Relaxed structures from a DFT study of an adatom of N on free-standing monolayer phosphorene

They can include metastable forms and reference structures, such as a clean host or a free molecule. Learned potentials proposed many of the starting structures, and made any amorphous part.

A slab (NP144, charge +2, net moment 1 μB), relaxed in r2SCAN+rVV10:
145
Lattice="19.7268 0 0 0 27.5215 0 0 0 18" pbc="T T F"
P 0.004 13.338 7.639
P 3.296 13.335 7.647
P 13.144 13.335 7.646
P 16.436 13.338 7.639
P 1.649 16.475 7.636
P 4.938 16.477 7.644
P 8.22 16.479 7.646
P 11.503 16.477 7.643
P 14.792 16.475 7.636
P 18.084 16.473 7.632
P 1.65 11.869 7.667
P 4.939 11.866 7.679
P 8.22 11.861 7.681
P 11.501 11.866 7.678
P 14.79 11.869 7.667
P 18.084 11.87 7.661
P 6.581 13.333 7.651
P 9.859 13.333 7.651
P 0.003 17.941 7.656
P 3.293 17.943 7.664
P 6.579 17.947 7.669
P 9.862 17.947 7.669
P 13.147 17.943 7.663
P 16.438 17.941 7.656
P 1.664 21.058 7.741
P 14.777 21.059 7.74
P 18.084 21.053 7.732
P 18.084 7.301 7.847
P 3.322 8.733 7.799
P 6.585 8.681 7.829
P 9.855 8.681 7.829
P 13.118 8.733 7.798
P 0.02 8.755 7.779
P 16.421 8.754 7.779
P 4.949 21.085 7.763
P 8.22 21.102 7.774
P 11.492 21.085 7.762
P 0.01 22.513 7.785
P 3.298 22.54 7.812
P 13.143 22.54 7.811
P 16.431 22.513 7.784
P 6.578 22.566 7.839
P 9.862 22.566 7.839
P 18.084 25.504 7.842
P 4.932 7.232 7.908
P 8.22 7.212 7.93
P 11.508 7.231 7.907
P 1.667 7.284 7.879
P 14.774 7.284 7.879
P 1.674 25.627 7.949
P 14.767 25.627 7.947
P 16.48 27.02 7.94
P 19.688 27.02 7.942
P 0.05 4.292 7.983
P 16.391 4.294 7.981
P 4.932 25.718 8.032
P 11.508 25.718 8.03
P 1.551 2.688 8.118
P 14.89 2.69 8.115
P 3.247 4.093 8.14
P 6.563 4.088 8.134
P 9.876 4.089 8.134
P 13.193 4.094 8.138
P 8.22 25.734 8.058
P 3.256 27.15 8.082
P 13.185 27.15 8.079
P 4.896 2.644 8.198
P 8.22 2.634 8.204
P 11.544 2.644 8.196
P 18.083 2.897 8.182
P 6.566 27.184 8.155
P 9.874 27.184 8.154
P 0.001 14.176 9.726
P 3.29 14.178 9.732
P 6.579 14.178 9.736
P 9.862 14.178 9.735
P 13.151 14.178 9.731
P 16.439 14.176 9.726
P 1.645 15.64 9.726
P 4.934 15.64 9.733
P 8.22 15.642 9.735
P 11.506 15.64 9.732
P 14.795 15.64 9.725
P 18.084 15.64 9.722
P 0.002 9.653 9.838
P 16.438 9.653 9.837
P 1.651 11.113 9.786
P 4.942 11.11 9.798
P 8.22 11.095 9.799
P 11.499 11.11 9.798
P 14.79 11.113 9.785
P 18.084 11.117 9.78
P 0.002 18.715 9.769
P 3.293 18.717 9.777
P 6.579 18.722 9.782
P 9.862 18.722 9.782
P 13.148 18.717 9.776
P 16.438 18.715 9.768
P 1.648 20.177 9.81
P 4.935 20.182 9.823
P 8.22 20.187 9.83
P 11.506 20.182 9.822
P 14.793 20.178 9.809
P 18.084 20.177 9.804
P 6.576 9.638 9.868
P 9.865 9.638 9.868
P 3.297 9.652 9.851
P 13.144 9.652 9.85
P 0.009 23.23 9.919
P 16.432 23.231 9.918
P 3.291 23.258 9.945
P 13.15 23.258 9.943
P 18.084 24.681 9.939
P 0.018 5.176 10.049
P 16.423 5.176 10.047
P 4.927 6.523 10.048
P 11.513 6.523 10.047
P 1.667 6.624 10.024
P 14.772 6.623 10.023
P 18.084 6.626 9.98
P 6.572 23.289 9.973
P 9.869 23.29 9.972
P 1.638 24.706 10.007
P 14.802 24.707 10.005
P 16.539 0.02 10.125
P 19.628 0.02 10.128
P 8.22 6.508 10.068
P 4.917 24.74 10.06
P 8.22 24.748 10.08
P 11.524 24.741 10.059
P 3.161 0.365 10.207
P 13.28 0.366 10.204
P 1.379 1.745 10.193
P 15.063 1.747 10.191
P 3.255 5.094 10.162
P 6.565 5.053 10.165
P 9.876 5.053 10.165
P 13.185 5.094 10.161
P 6.536 0.384 10.282
P 9.905 0.384 10.281
N 18.084 0.812 10.304
P 4.841 1.84 10.289
P 11.6 1.84 10.287
P 8.221 1.851 10.31
P 18.08 2.546 10.368

A slab (NP144, charge +2, net moment 1 μB), relaxed in r2SCAN+rVV10:
145
Lattice="19.7268 0 0 0 27.5215 0 0 0 18" pbc="T T F"
P 17.99 25.511 7.554
P 16.371 27.054 7.714
P 1.665 25.573 7.836
P 19.697 22.438 7.947
P 14.684 25.6 7.865
P 1.634 2.88 8.034
P -0.001 4.354 8.016
P 1.631 20.989 8.024
P 4.936 20.995 8.019
P 3.285 22.456 7.976
P 6.554 22.497 7.997
P 9.845 22.506 8.03
P 13.12 22.512 8.044
P 4.856 25.732 8.028
P 8.152 25.71 8.044
P 11.426 25.681 8.023
P 13.092 27.129 8.023
P 3.181 27.177 7.988
P 4.906 2.745 8.144
P 3.338 4.291 8.131
P 3.279 17.907 8.136
P 6.576 17.907 8.141
P 8.205 21.038 8.056
P 11.485 21.03 8.076
P 18.023 21.012 8.053
P 14.789 21.079 8.131
P 16.437 22.54 8.11
P 19.654 26.909 8.093
P 6.507 27.181 8.097
P 9.802 27.169 8.105
P 14.892 2.633 8.244
P 8.226 2.695 8.218
P 11.55 2.669 8.235
P 6.591 4.169 8.221
P 1.669 7.344 8.226
P 4.965 7.323 8.225
P 0.002 8.792 8.247
P 3.324 8.802 8.228
P 1.65 11.878 8.246
P 4.947 11.879 8.245
P 0.001 13.345 8.241
P 3.298 13.343 8.231
P 6.593 13.34 8.239
P 1.634 16.439 8.173
P 4.929 16.444 8.175
P 8.225 16.449 8.186
P 18.066 16.449 8.192
P 11.511 16.462 8.204
P 14.787 16.452 8.209
P 9.863 17.919 8.16
P 13.154 17.93 8.177
P 16.425 17.922 8.182
P 19.715 17.909 8.154
P 18.251 2.743 8.321
P 9.9 4.138 8.255
P 13.234 4.099 8.295
P 16.517 4.116 8.322
P 8.25 7.281 8.264
P 11.543 7.259 8.294
P 14.821 7.277 8.293
P 18.078 7.326 8.26
P 9.904 8.728 8.285
P 13.172 8.736 8.299
P 6.624 8.768 8.254
P 16.431 8.783 8.279
P 8.239 11.878 8.26
P 11.521 11.872 8.274
P 14.799 11.873 8.279
P 18.083 11.876 8.263
P 9.882 13.339 8.254
P 13.158 13.342 8.265
P 16.439 13.344 8.259
P 18.095 24.869 9.683
P 1.672 24.76 9.921
P 16.408 27.454 9.906
P 19.704 23.377 9.992
P 14.732 24.888 10.017
P 2.996 0.458 10.096
P 1.495 2.167 10.134
P 1.63 20.259 10.148
P 4.923 20.255 10.143
P 3.285 23.287 10.061
P 6.526 23.362 10.078
P 9.822 23.366 10.11
P 13.12 23.389 10.106
P 4.874 24.816 10.093
P 8.167 24.821 10.11
P 11.457 24.839 10.109
P 13.169 0.264 10.179
P 6.454 0.397 10.215
P 9.824 0.355 10.239
P 14.961 1.609 10.242
P 4.76 1.858 10.208
P 0.046 5.054 10.158
P 3.278 18.792 10.203
P 6.566 18.791 10.209
P 9.847 18.806 10.228
P 13.138 18.807 10.248
P 19.718 18.787 10.221
P 8.2 20.266 10.172
P 11.491 20.272 10.193
P 14.785 20.274 10.232
P 18.078 20.26 10.171
P 16.407 23.468 10.201
P 8.162 1.838 10.292
P 11.539 1.781 10.294
P 3.312 5.02 10.26
P 6.577 4.982 10.32
P 8.243 6.423 10.346
P 1.685 6.509 10.305
P 4.959 6.479 10.307
P 18.112 6.481 10.342
P 0.016 9.597 10.344
P 3.308 9.597 10.329
P 6.595 9.591 10.347
P 1.662 11.066 10.34
P 4.953 11.062 10.34
P 0.003 14.194 10.32
P 3.29 14.194 10.311
P 6.579 14.2 10.317
P 9.868 14.204 10.331
P 13.151 14.199 10.343
P 16.441 14.197 10.338
P 1.646 15.665 10.283
P 4.932 15.665 10.285
P 8.221 15.666 10.296
P 11.51 15.671 10.312
P 14.796 15.667 10.316
P 18.085 15.666 10.3
P 16.429 18.8 10.253
P 19.281 26.848 10.329
N 17.987 0.456 10.358
P 18.751 2.077 10.446
P 9.885 4.947 10.352
P 13.204 4.94 10.382
P 16.487 4.979 10.389
P 11.544 6.399 10.374
P 14.828 6.436 10.382
P 9.882 9.581 10.37
P 13.168 9.583 10.384
P 16.451 9.598 10.372
P 11.522 11.049 10.37
P 8.242 11.051 10.355
P 14.803 11.064 10.377
P 18.097 11.068 10.359

A slab (NP144, charge +2, net moment 1 μB), relaxed in r2SCAN+rVV10:
145
Lattice="19.7268 0 0 0 27.5215 0 0 0 18" pbc="T T F"
P 1.659 25.652 7.523
P 19.712 27.098 7.523
P 18.042 25.618 7.736
P 3.329 27.132 7.736
P 4.97 25.649 7.83
P 14.751 25.618 7.839
P 6.619 27.132 7.839
P 16.401 27.1 7.831
P 8.237 25.638 7.915
P 11.498 25.636 7.909
P 9.873 27.114 7.908
P 13.134 27.112 7.915
P 1.695 2.757 8.01
P 4.98 2.794 7.958
P 8.279 2.779 7.996
P 13.092 22.449 7.996
P 16.391 22.435 7.957
P 19.675 22.472 8.009
P 11.576 2.743 8.058
P 14.858 2.664 8.149
P 3.322 4.248 8.092
P 9.941 4.226 8.117
P 6.633 4.253 8.079
P 11.429 21.003 8.117
P 14.737 20.976 8.079
P 18.049 20.98 8.091
P 9.795 22.486 8.058
P 6.513 22.564 8.148
P 18.194 2.576 8.242
P 0.002 4.147 8.19
P 13.247 4.176 8.18
P 1.642 21.082 8.19
P 8.123 21.052 8.18
P 3.177 22.653 8.242
P 16.555 4.05 8.29
P 1.663 7.296 8.293
P 4.956 7.312 8.264
P 8.252 7.31 8.268
P 11.549 7.293 8.292
P 14.842 7.273 8.315
P 18.107 7.274 8.329
P 13.2 8.743 8.339
P 0.012 8.753 8.339
P 3.303 8.771 8.317
P 6.604 8.775 8.311
P 9.905 8.761 8.32
P 1.632 16.475 8.339
P 8.17 16.485 8.34
P 11.465 16.467 8.321
P 14.766 16.454 8.311
P 18.068 16.457 8.318
P 9.821 17.935 8.293
P 13.118 17.919 8.268
P 16.415 17.916 8.265
P 19.707 17.932 8.293
P 3.264 17.954 8.329
P 6.528 17.956 8.315
P 4.815 21.178 8.291
P 16.472 8.748 8.35
P 1.644 11.88 8.372
P 4.93 11.882 8.368
P 8.218 11.883 8.367
P 11.509 11.883 8.368
P 14.798 11.88 8.372
P 18.085 11.878 8.375
P 0 13.349 8.372
P 6.572 13.349 8.372
P 9.861 13.345 8.368
P 13.152 13.345 8.367
P 16.44 13.346 8.368
P 3.285 13.35 8.375
P 4.898 16.48 8.35
P 0.266 0.152 9.663
P 1.378 25.076 9.662
P 3.374 0.326 9.884
P 6.619 0.389 9.948
P 14.752 24.84 9.949
P 17.996 24.903 9.884
P 16.432 0.157 10.001
P 9.881 0.378 10.018
P 1.737 1.778 10.031
P 4.969 1.827 9.984
P 8.252 1.852 10.043
P 13.118 23.376 10.043
P 16.402 23.401 9.984
P 19.634 23.451 10.03
P 11.49 24.85 10.018
P 4.939 25.071 10
P 13.155 0.301 10.054
P 11.548 1.81 10.106
P 9.823 23.419 10.105
P 8.215 24.927 10.054
P 14.854 1.708 10.173
P 3.333 4.919 10.237
P 6.614 4.925 10.224
P 14.757 20.304 10.225
P 18.038 20.309 10.237
P 6.517 23.52 10.173
P 18.213 1.44 10.268
P 0.056 4.907 10.307
P 9.903 4.923 10.254
P 13.198 4.909 10.305
P 1.69 6.387 10.348
P 4.971 6.394 10.316
P 8.258 6.39 10.32
P 11.553 6.381 10.349
P 9.818 18.847 10.349
P 13.113 18.838 10.321
P 16.399 18.835 10.316
P 19.681 18.841 10.348
P 1.588 20.322 10.307
P 8.172 20.32 10.305
P 11.467 20.305 10.255
P 3.157 23.788 10.268
P 16.497 4.891 10.378
P 14.85 6.366 10.377
P 18.134 6.373 10.393
P 0.014 9.558 10.438
P 3.3 9.555 10.425
P 6.59 9.554 10.42
P 9.881 9.556 10.426
P 13.173 9.558 10.439
P 16.455 9.562 10.447
P 4.944 11.026 10.447
P 8.234 11.023 10.446
P 11.524 11.023 10.448
P 9.846 14.205 10.449
P 13.137 14.206 10.446
P 16.426 14.203 10.447
P 1.63 15.67 10.439
P 4.915 15.666 10.447
P 8.198 15.67 10.439
P 11.489 15.672 10.426
P 14.781 15.674 10.421
P 18.07 15.674 10.425
P 3.236 18.856 10.393
P 6.52 18.863 10.377
P 4.873 20.337 10.378
P 1.657 11.03 10.453
P 14.81 11.033 10.457
P 18.098 11.034 10.459
P 3.272 14.195 10.459
P 6.56 14.195 10.457
P 19.713 14.199 10.453
N 0.822 26.375 10.477

A slab (NP144, charge +1), relaxed in r2SCAN+rVV10:
145
Lattice="19.7268 0 0 0 27.5215 0 0 0 18" pbc="T T F"
P 1.66 25.654 7.524
P 19.711 27.096 7.524
P 18.039 25.619 7.737
P 3.332 27.131 7.737
P 4.974 25.65 7.833
P 14.747 25.616 7.846
P 6.623 27.134 7.846
P 16.397 27.1 7.832
P 4.981 2.785 7.948
P 16.389 22.444 7.948
P 8.239 25.637 7.925
P 11.497 25.633 7.92
P 9.874 27.117 7.92
P 13.132 27.113 7.925
P 1.696 2.749 8
P 11.575 2.73 8.048
P 8.28 2.767 7.986
P 9.796 22.498 8.048
P 13.091 22.462 7.987
P 19.675 22.48 8
P 14.855 2.658 8.137
P 3.323 4.239 8.07
P 6.635 4.246 8.054
P 9.941 4.221 8.089
P 11.43 21.008 8.09
P 14.735 20.983 8.054
P 18.048 20.99 8.07
P 6.515 22.571 8.138
P 18.193 2.57 8.23
P 0.002 4.139 8.168
P 13.245 4.172 8.154
P 4.957 7.31 8.227
P 8.254 7.306 8.228
P 13.117 17.923 8.229
P 16.413 17.919 8.228
P 1.642 21.09 8.169
P 8.126 21.056 8.155
P 3.178 22.659 8.232
P 16.554 4.044 8.268
P 1.664 7.294 8.257
P 11.549 7.288 8.252
P 14.841 7.269 8.276
P 18.106 7.272 8.293
P 0.012 8.75 8.298
P 13.199 8.745 8.296
P 16.471 8.746 8.308
P 3.303 8.768 8.276
P 6.606 8.774 8.268
P 9.906 8.764 8.277
P 1.645 11.881 8.329
P 4.932 11.882 8.326
P 8.22 11.881 8.324
P 11.509 11.88 8.325
P 14.796 11.879 8.33
P 18.084 11.879 8.332
P -0.001 13.348 8.329
P 3.287 13.35 8.332
P 9.862 13.349 8.325
P 13.151 13.348 8.324
P 16.439 13.347 8.326
P 6.575 13.35 8.33
P 1.633 16.479 8.299
P 4.9 16.483 8.309
P 8.172 16.484 8.297
P 11.465 16.465 8.278
P 14.765 16.454 8.269
P 18.067 16.46 8.277
P 9.822 17.94 8.253
P 19.707 17.935 8.257
P 3.265 17.957 8.293
P 6.53 17.96 8.278
P 4.816 21.184 8.27
P 0.266 0.153 9.661
P 1.378 25.076 9.661
P 3.377 0.329 9.882
P 17.994 24.9 9.882
P 16.429 0.164 9.999
P 6.621 0.394 9.953
P 9.882 0.383 10.027
P 1.737 1.778 10.024
P 4.969 1.833 9.978
P 8.253 1.863 10.039
P 13.117 23.366 10.039
P 16.402 23.396 9.979
P 19.634 23.451 10.024
P 11.489 24.846 10.027
P 14.75 24.835 9.953
P 4.942 25.065 10
P 13.154 0.308 10.06
P 11.548 1.823 10.101
P 9.823 23.406 10.102
P 8.217 24.921 10.061
P 14.854 1.719 10.166
P 3.334 4.926 10.209
P 6.616 4.93 10.194
P 9.904 4.926 10.222
P 11.467 20.303 10.224
P 14.755 20.299 10.195
P 18.037 20.303 10.209
P 6.518 23.509 10.166
P 18.213 1.444 10.259
P 0.055 4.912 10.279
P 13.195 4.912 10.274
P 16.495 4.898 10.349
P 1.69 6.392 10.313
P 4.973 6.4 10.28
P 8.26 6.399 10.283
P 11.551 6.391 10.311
P 14.847 6.373 10.341
P 9.82 18.838 10.313
P 13.111 18.83 10.284
P 16.398 18.829 10.281
P 19.681 18.837 10.314
P 6.524 18.856 10.342
P 1.589 20.316 10.279
P 8.175 20.316 10.275
P 3.158 23.785 10.261
P 18.133 6.378 10.358
P 0.014 9.56 10.394
P 3.302 9.556 10.38
P 6.592 9.553 10.375
P 9.882 9.553 10.38
P 13.171 9.556 10.393
P 16.454 9.563 10.402
P 1.658 11.03 10.408
P 4.946 11.026 10.403
P 8.235 11.026 10.402
P 11.524 11.026 10.405
P 14.808 11.034 10.413
P 18.097 11.034 10.414
P 3.274 14.195 10.415
P 6.563 14.194 10.413
P 9.847 14.202 10.405
P 13.136 14.203 10.402
P 16.425 14.202 10.403
P 19.713 14.199 10.408
P 1.63 15.669 10.394
P 4.917 15.666 10.403
P 8.199 15.673 10.394
P 11.489 15.675 10.381
P 14.779 15.675 10.375
P 18.069 15.673 10.381
P 3.238 18.851 10.359
P 4.876 20.331 10.35
N 0.822 26.375 10.476

A slab (NP144, net moment 1 μB), relaxed in r2SCAN+rVV10:
145
Lattice="19.7268 0 0 0 27.5215 0 0 0 18" pbc="T T F"
P 19.702 27.08 7.473
P 1.609 25.634 7.747
P 18.031 25.625 7.73
P 3.288 27.091 7.719
P 16.397 27.109 7.743
P 8.235 2.749 7.844
P 1.663 2.756 7.835
P 4.944 2.756 7.829
P 13.133 22.461 7.846
P 4.928 25.611 7.79
P 8.212 25.635 7.786
P 11.482 25.645 7.777
P 14.747 25.636 7.751
P 6.564 27.099 7.771
P 9.845 27.119 7.784
P 13.119 27.123 7.785
P 11.526 2.739 7.871
P 14.81 2.702 7.922
P 3.304 4.233 7.894
P 6.593 4.223 7.896
P 9.885 4.215 7.912
P 13.183 4.195 7.945
P 19.713 4.181 7.947
P 8.19 21.012 7.948
P 11.484 20.997 7.918
P 14.785 20.993 7.921
P 6.555 22.491 7.91
P 9.841 22.471 7.869
P 16.419 22.478 7.869
P 18.124 2.658 7.986
P 16.482 4.133 8.004
P 1.649 7.31 8.035
P 4.94 7.319 8.017
P 8.23 7.317 8.017
P 11.522 7.307 8.031
P 14.814 7.296 8.047
P 9.854 17.914 8.041
P 13.146 17.915 8.039
P 4.899 21.04 7.988
P 1.626 21.114 8.034
P 18.118 21.078 8
P 0.001 22.598 8.034
P 3.281 22.561 8.023
P 18.088 7.299 8.054
P 0.001 8.772 8.071
P 3.291 8.782 8.058
P 6.586 8.787 8.054
P 9.879 8.78 8.059
P 13.171 8.768 8.07
P 16.45 8.77 8.077
P 1.645 11.889 8.112
P 4.931 11.888 8.107
P 8.22 11.885 8.105
P 11.512 11.883 8.105
P 14.801 11.884 8.111
P 18.087 11.887 8.115
P 0.001 13.357 8.116
P 3.287 13.357 8.114
P 6.575 13.355 8.11
P 9.866 13.351 8.108
P 13.156 13.351 8.108
P 16.443 13.354 8.113
P 11.501 16.447 8.073
P 1.637 16.479 8.102
P 4.915 16.471 8.094
P 8.205 16.453 8.079
P 14.8 16.458 8.077
P 18.089 16.471 8.093
P 3.278 17.949 8.079
P 6.564 17.93 8.061
P 16.441 17.932 8.053
P 19.724 17.949 8.081
P 0.115 0.302 9.577
P 3.318 0.362 9.82
P 16.402 0.278 9.878
P 6.581 0.391 9.865
P 9.854 0.393 9.886
P 13.13 0.362 9.902
P 1.689 1.846 9.88
P 4.936 1.85 9.885
P 8.217 1.863 9.905
P 11.506 1.851 9.932
P 9.845 23.374 9.923
P 13.118 23.368 9.899
P 16.386 23.402 9.902
P 8.216 24.85 9.89
P 11.484 24.834 9.873
P 14.738 24.843 9.852
P 4.924 24.872 9.917
P 17.965 24.914 9.881
P 18.112 1.665 10.043
P 14.802 1.8 9.97
P 3.304 4.955 10.02
P 6.587 4.957 10.02
P 9.872 4.956 10.033
P 11.496 20.268 10.043
P 14.78 20.276 10.047
P 6.562 23.405 9.961
P 1.358 25.28 9.954
P 0.021 4.949 10.056
P 13.162 4.95 10.059
P 16.458 4.942 10.098
P 1.661 6.423 10.097
P 4.945 6.428 10.078
P 8.23 6.428 10.08
P 11.518 6.423 10.095
P 14.811 6.414 10.114
P 18.101 6.416 10.12
P 3.275 18.824 10.148
P 6.567 18.802 10.129
P 9.855 18.797 10.106
P 13.141 18.8 10.102
P 16.43 18.814 10.118
P 1.632 20.3 10.126
P 4.93 20.284 10.101
P 8.213 20.269 10.067
P 18.068 20.292 10.103
P 3.262 23.456 10.054
P 19.655 23.536 10.088
P 0.006 9.568 10.171
P 3.293 9.567 10.163
P 6.581 9.567 10.16
P 9.87 9.566 10.163
P 13.16 9.566 10.171
P 16.445 9.57 10.176
P 1.65 11.039 10.191
P 4.937 11.039 10.186
P 8.225 11.038 10.185
P 11.515 11.037 10.186
P 14.8 11.041 10.193
P 18.089 11.04 10.195
P -0.001 14.193 10.201
P 3.285 14.191 10.2
P 6.572 14.188 10.195
P 9.862 14.186 10.192
P 13.152 14.19 10.192
P 16.439 14.192 10.197
P 1.642 15.664 10.195
P 4.928 15.662 10.19
P 8.217 15.658 10.179
P 11.505 15.659 10.176
P 14.795 15.664 10.179
P 18.081 15.664 10.19
P 19.716 18.825 10.151
N 0.465 26.575 10.527

A slab (NP144, net moment 1 μB), relaxed in r2SCAN+rVV10:
145
Lattice="19.7268 0 0 0 27.5215 0 0 0 18" pbc="T T F"
N 18.902 26.367 7.345
P 17.727 25.459 7.958
P 0.356 27.275 7.952
P 1.885 25.715 8.225
P 16.195 27.018 8.222
P 18.093 2.711 8.292
P 19.717 22.507 8.312
P 1.695 2.735 8.367
P 14.781 2.721 8.387
P 0.024 4.172 8.391
P 16.44 4.177 8.381
P 1.644 21.043 8.4
P 18.06 21.048 8.413
P 3.304 22.497 8.402
P 16.389 22.484 8.391
P 14.579 25.589 8.401
P 3.503 27.144 8.39
P 4.967 2.744 8.485
P 8.232 2.735 8.519
P 11.498 2.726 8.485
P 3.323 4.212 8.466
P 6.601 4.214 8.508
P 9.868 4.206 8.502
P 13.143 4.194 8.454
P 1.652 7.293 8.475
P 4.942 7.302 8.504
P 8.229 7.306 8.511
P 11.514 7.303 8.5
P 14.801 7.298 8.472
P 18.091 7.296 8.46
P 0.008 8.761 8.482
P 3.294 8.764 8.498
P 6.583 8.774 8.512
P 9.873 8.775 8.512
P 13.159 8.769 8.498
P 16.447 8.763 8.481
P 1.644 11.876 8.501
P 4.932 11.874 8.512
P 8.221 11.876 8.521
P 11.51 11.879 8.518
P 14.797 11.879 8.508
P 18.083 11.879 8.499
P 0.001 13.344 8.501
P 3.288 13.344 8.507
P 6.575 13.344 8.518
P 9.864 13.346 8.524
P 13.153 13.348 8.517
P 16.44 13.347 8.506
P 8.213 16.447 8.523
P 11.502 16.448 8.526
P 1.638 16.46 8.49
P 4.925 16.453 8.507
P 14.791 16.459 8.513
P 18.076 16.462 8.493
P 3.284 17.924 8.485
P 6.571 17.919 8.513
P 9.857 17.916 8.528
P 13.142 17.921 8.523
P 16.432 17.929 8.494
P 19.72 17.927 8.475
P 4.942 21.025 8.471
P 8.218 21.013 8.522
P 11.484 21.005 8.532
P 14.762 21.008 8.491
P 6.587 22.492 8.501
P 9.854 22.484 8.539
P 13.118 22.475 8.51
P 5.064 25.64 8.47
P 6.657 27.117 8.547
P 13.02 27.095 8.47
P 8.243 25.632 8.585
P 11.429 25.617 8.556
P 9.843 27.103 8.582
P 0.027 0.299 10.163
P 18.059 24.926 10.171
P 16.425 0.317 10.313
P 18.1 1.734 10.313
P 19.712 23.49 10.331
P 1.661 24.907 10.322
P 1.626 1.802 10.415
P 16.46 23.425 10.436
P 3.331 0.412 10.481
P 13.149 0.434 10.539
P 14.842 1.846 10.457
P 0.005 4.951 10.506
P 16.456 4.952 10.493
P 14.828 6.437 10.547
P 18.094 6.421 10.531
P 19.718 18.797 10.549
P 1.629 20.266 10.512
P 18.08 20.266 10.528
P 3.243 23.377 10.469
P 4.936 24.791 10.544
P 14.753 24.813 10.496
P 6.593 0.46 10.623
P 9.876 0.464 10.647
P 4.937 1.92 10.575
P 8.232 1.935 10.62
P 11.528 1.927 10.584
P 3.295 4.996 10.568
P 6.587 5.024 10.602
P 9.877 5.019 10.594
P 13.169 4.989 10.551
P 1.631 6.44 10.554
P 4.93 6.481 10.594
P 8.234 6.493 10.603
P 11.534 6.474 10.587
P 0.002 9.574 10.578
P 3.286 9.579 10.592
P 6.577 9.585 10.605
P 9.871 9.586 10.606
P 13.162 9.579 10.594
P 16.447 9.573 10.578
P 1.641 11.045 10.59
P 14.807 11.045 10.594
P 18.088 11.042 10.585
P 4.928 11.051 10.602
P 8.223 11.055 10.61
P 11.519 11.052 10.606
P 3.278 14.171 10.596
P 6.566 14.164 10.609
P 9.861 14.162 10.616
P 13.156 14.166 10.609
P 16.444 14.172 10.597
P 19.725 14.175 10.59
P 1.638 15.644 10.585
P 4.923 15.638 10.6
P 8.213 15.63 10.614
P 11.507 15.631 10.616
P 14.799 15.638 10.604
P 18.084 15.643 10.588
P 6.551 18.744 10.602
P 9.849 18.725 10.622
P 13.154 18.737 10.615
P 3.258 18.781 10.563
P 16.454 18.777 10.576
P 4.916 20.229 10.569
P 8.207 20.199 10.614
P 11.497 20.194 10.625
P 14.791 20.221 10.593
P 6.556 23.298 10.598
P 9.852 23.289 10.637
P 13.148 23.304 10.598
P 11.491 24.764 10.637
P 8.208 24.761 10.655

A slab (NP144, net moment 1 μB), relaxed in r2SCAN+rVV10:
145
Lattice="19.7268 0 0 0 27.5215 0 0 0 18" pbc="T T F"
P 9.875 27.056 7.348
P 8.209 2.761 7.352
P 11.491 2.757 7.373
P 6.556 4.223 7.414
P 9.853 4.232 7.377
P 13.147 4.217 7.419
P 4.917 7.288 7.446
P 8.207 7.317 7.404
P 11.496 7.323 7.395
P 14.789 7.295 7.425
P 3.258 8.735 7.449
P 16.453 8.739 7.439
P 6.551 8.773 7.413
P 9.849 8.791 7.396
P 13.154 8.78 7.402
P 1.638 11.872 7.419
P 4.923 11.878 7.407
P 8.213 11.885 7.397
P 11.506 11.884 7.396
P 14.798 11.877 7.405
P 18.083 11.872 7.417
P 3.278 13.344 7.407
P 13.155 13.349 7.398
P 16.443 13.344 7.407
P 19.724 13.341 7.412
P 6.566 13.351 7.398
P 9.86 13.354 7.393
P 1.641 16.471 7.406
P 4.929 16.465 7.397
P 8.224 16.46 7.392
P 11.518 16.463 7.397
P 14.806 16.47 7.405
P 18.087 16.474 7.411
P 0.001 17.942 7.416
P 3.286 17.937 7.403
P 6.578 17.93 7.394
P 9.871 17.929 7.395
P 13.161 17.936 7.405
P 16.446 17.943 7.417
P 4.93 21.036 7.398
P 8.234 21.022 7.391
P 11.533 21.041 7.408
P 1.631 21.076 7.434
P 14.826 21.078 7.444
P 3.295 22.52 7.421
P 6.588 22.492 7.389
P 9.877 22.497 7.398
P 13.167 22.526 7.439
P 4.938 25.6 7.412
P 8.232 25.584 7.371
P 11.528 25.593 7.407
P 6.594 27.06 7.37
P 4.936 2.73 7.46
P 14.752 2.709 7.514
P 3.243 4.143 7.54
P 1.629 7.25 7.501
P 18.08 7.25 7.487
P 19.717 8.719 7.462
P 18.094 21.095 7.457
P 0.005 22.565 7.481
P 16.455 22.564 7.493
P 14.84 25.672 7.53
P 3.333 27.109 7.509
P 13.147 27.087 7.455
P 16.459 4.099 7.577
P 1.625 25.72 7.568
P 1.661 2.614 7.686
P 19.711 4.031 7.683
P 18.099 25.787 7.671
P 16.422 27.202 7.676
P 18.057 2.594 7.832
P 0.026 27.222 7.826
P 6.657 0.396 9.448
P 9.842 0.409 9.417
P 8.243 1.881 9.418
P 13.021 0.417 9.527
P 5.064 1.872 9.531
P 11.429 1.894 9.45
P 6.586 5.024 9.513
P 9.853 5.032 9.478
P 13.118 5.042 9.509
P 4.942 6.492 9.543
P 8.217 6.503 9.496
P 11.483 6.512 9.488
P 14.762 6.509 9.527
P 3.283 9.595 9.524
P 6.57 9.6 9.501
P 9.856 9.604 9.488
P 13.143 9.599 9.493
P 16.433 9.591 9.519
P 19.72 9.593 9.534
P 1.637 11.06 9.515
P 4.924 11.066 9.502
P 8.212 11.072 9.49
P 11.502 11.071 9.487
P 14.791 11.061 9.498
P 18.076 11.058 9.513
P 0.001 14.175 9.499
P 3.287 14.176 9.494
P 6.574 14.175 9.487
P 9.864 14.173 9.484
P 13.154 14.171 9.489
P 16.44 14.173 9.496
P 1.644 15.643 9.496
P 4.931 15.645 9.488
P 8.22 15.643 9.483
P 11.51 15.641 9.486
P 14.797 15.64 9.493
P 18.083 15.64 9.498
P 6.582 18.745 9.485
P 9.872 18.743 9.487
P 13.16 18.75 9.499
P 0.008 18.758 9.511
P 3.292 18.755 9.495
P 16.447 18.757 9.513
P 1.651 20.225 9.514
P 4.941 20.217 9.489
P 8.228 20.212 9.484
P 11.514 20.215 9.497
P 14.801 20.221 9.521
P 18.091 20.223 9.53
P 3.321 23.309 9.522
P 6.6 23.304 9.481
P 9.867 23.312 9.489
P 13.143 23.323 9.536
P 4.967 24.774 9.501
P 8.231 24.783 9.471
P 11.498 24.791 9.506
P 3.505 0.366 9.603
P 14.581 1.922 9.606
P 3.303 5.019 9.608
P 16.389 5.033 9.624
P 1.643 6.474 9.612
P 18.06 6.471 9.602
P 0.023 23.347 9.595
P 16.441 23.342 9.604
P 1.693 24.785 9.615
P 14.78 24.797 9.6
P 19.716 5.01 9.703
P 18.093 24.808 9.691
P 16.198 0.491 9.771
P 1.89 1.796 9.779
P 0.354 0.241 10.038
P 17.724 2.054 10.042
N 18.907 1.151 10.652
